Relaxed point defects in Ba14Na13Hg7As14S14Ra7K (P3)

Each is one defect in a periodic cell, named by the atoms that it adds and removes. Nearby atoms may have rearranged, and its site needn't be the most stable one. Unless it was free, the lattice is the bulk crystal's, which may come from another functional.

One S vacancy (As14Ba14Hg7KNa13Ra7S13), relaxed in r2SCAN:
69
Lattice="6.4295 11.1363 0 0 -22.2725 0 -6.4295 -11.1363 -15.9078" pbc="T T T"
Hg -5.392 -30.403 -15.884
Hg -3.186 -22.826 -15.9
Hg -3.646 -18.055 -15.89
Hg -4.254 -13.55 -15.892
Ba -0.005 -0.036 -14.949
Na -3.669 -25.471 -14.207
Na -4.618 -20.658 -14.175
Na -0.939 -17.475 -14.173
Na -5.515 -15.916 -14.198
Na -1.804 -12.715 -14.177
Na -2.724 -7.942 -14.197
As -2.762 -22.795 -13.388
As 0.922 -19.615 -13.389
As -3.672 -18.029 -13.392
As 0.01 -14.844 -13.407
As -4.58 -13.253 -13.378
As -0.928 -10.07 -13.403
As -1.831 -5.293 -13.425
Ba -4.587 -28.093 -11.521
Ba -1.835 -20.136 -11.497
Ba -2.751 -15.377 -11.515
Ba 0.921 -12.2 -11.521
Ba -3.668 -10.596 -11.497
Ba -0.002 -7.408 -11.535
Ba -0.923 -2.657 -11.486
S -3.661 -25.441 -9.75
S -0.003 -22.275 -9.76
S -0.904 -17.496 -9.803
S -1.838 -12.729 -9.791
S 1.852 -9.537 -9.815
S -2.751 -7.946 -9.799
S 0.899 -4.744 -9.771
Ra 0.007 -14.857 -7.952
Ra -0.902 -10.065 -7.957
Ra 2.752 -6.863 -7.964
Ra -1.869 -5.381 -7.975
Ra -2.799 -22.704 -7.945
Ra 0.898 -19.654 -7.897
Ra 1.92 -2.07 -7.943
S -1.916 -20.067 -6.154
S 2.863 0.561 -6.163
S 1.828 -16.97 -6.106
S 0.914 -12.206 -6.113
S 0.006 -7.423 -6.114
S 3.681 -4.241 -6.109
K 0.034 -22.177 -4.375
Ba -0.917 -17.53 -4.391
Ba 1.833 -9.568 -4.378
Ba 4.551 -1.582 -4.39
Ba 3.686 3.182 -4.381
Ba 2.622 -14.334 -4.348
Ba 1.015 -4.895 -4.327
As -0.001 -14.858 -2.513
As -0.946 -10.058 -2.506
As 2.754 -6.934 -2.483
As 4.622 5.838 -2.54
As 0.93 -19.579 -2.42
As 3.615 -11.704 -2.448
As 1.856 -2.181 -2.441
Na 5.51 8.48 -1.902
Na 4.586 -9.046 -1.812
Na 2.753 0.515 -1.809
Na 1.888 -16.888 -1.747
Na 0.791 -12.202 -1.744
Na -0.011 -7.44 -1.657
Na 3.745 -4.334 -1.743
Hg 6.408 -3.71 -0.002
Hg 5.492 1.053 -0.001
Hg 4.593 5.831 -0.03
